Relaxed surfaces of ScCa2O3 (I4/mmm)

Miller indices refer to the conventional cell with roughly a = 3.3 Å, c = 14.1 Å. A slab's termination, or an adsorbate's site, needn't be the most stable one. Unless it was free, the lattice is the bulk crystal's, which may come from another functional.

A (001) slab (4 Ca, 6 O and 2 Sc atoms), relaxed in r2SCAN:
12
Lattice="3.3007 0 0 0 3.3007 0 0 0 26.6266" pbc="T T F"
Ca 0 0 7.392
O 1.65 1.65 7.759
O 0 0 9.798
Sc 1.65 1.65 9.819
O 1.65 1.65 12.028
Ca 0 0 12.129
Ca 1.65 1.65 14.498
O 0 0 14.598
Sc 0 0 16.808
O 1.65 1.65 16.828
O 0 0 18.868
Ca 1.65 1.65 19.235

A (001) slab with Ca2O2 beyond the crystal's formula (4 Ca, 5 O and 1 Sc atoms), relaxed in r2SCAN:
10
Lattice="3.3007 0 0 0 3.3007 0 0 0 24.5693" pbc="T T F"
Ca 1.65 1.65 7.195
O 0 0 7.592
Ca 0 0 9.878
O 1.65 1.65 10.196
O 0 0 12.285
Sc 1.65 1.65 12.285
O 1.65 1.65 14.373
Ca 0 0 14.692
O 0 0 16.977
Ca 1.65 1.65 17.375

A (001) slab with Ca2ScO beyond the crystal's formula (8 Ca, 10 O and 4 Sc atoms), relaxed in r2SCAN:
22
Lattice="3.3007 0 0 0 6.6014 0 0 0 26.6266" pbc="T T F"
Ca 0 3.297 7.411
Ca 0 6.598 7.353
O 1.65 1.632 7.754
O 1.65 4.963 7.757
Sc 1.65 1.54 9.809
Sc 1.65 5.057 9.809
O 0 6.6 9.83
O 1.65 1.621 12.034
Ca 0 3.308 12.061
O 1.65 4.976 12.051
Ca 0 6.59 12.17
Ca 1.65 1.662 14.456
O 0 0.03 14.593
O 0 3.276 14.575
Ca 1.65 4.944 14.565
Sc 0 0.11 16.818
O 1.65 1.652 16.797
Sc 0 3.195 16.817
O 0 0.018 18.873
O 0 3.289 18.869
Ca 1.65 4.954 19.216
Ca 1.65 1.653 19.274

A (001) slab with Ca2ScO beyond the crystal's formula (6 Ca, 7 O and 3 Sc atoms), relaxed in r2SCAN:
16
Lattice="3.3007 0 0 0 3.3007 0 0 0 33.6189" pbc="T T F"
Ca 0 0 7.394
O 1.65 1.65 7.778
Sc 1.65 1.65 9.821
O 1.65 1.65 12.045
Ca 0 0 12.117
Ca 1.65 1.65 14.503
O 0 0 14.586
Sc 0 0 16.809
O 1.65 1.65 16.809
O 0 0 19.033
Ca 1.65 1.65 19.116
Ca 0 0 21.502
O 1.65 1.65 21.573
Sc 1.65 1.65 23.798
O 1.65 1.65 25.841
Ca 0 0 26.225
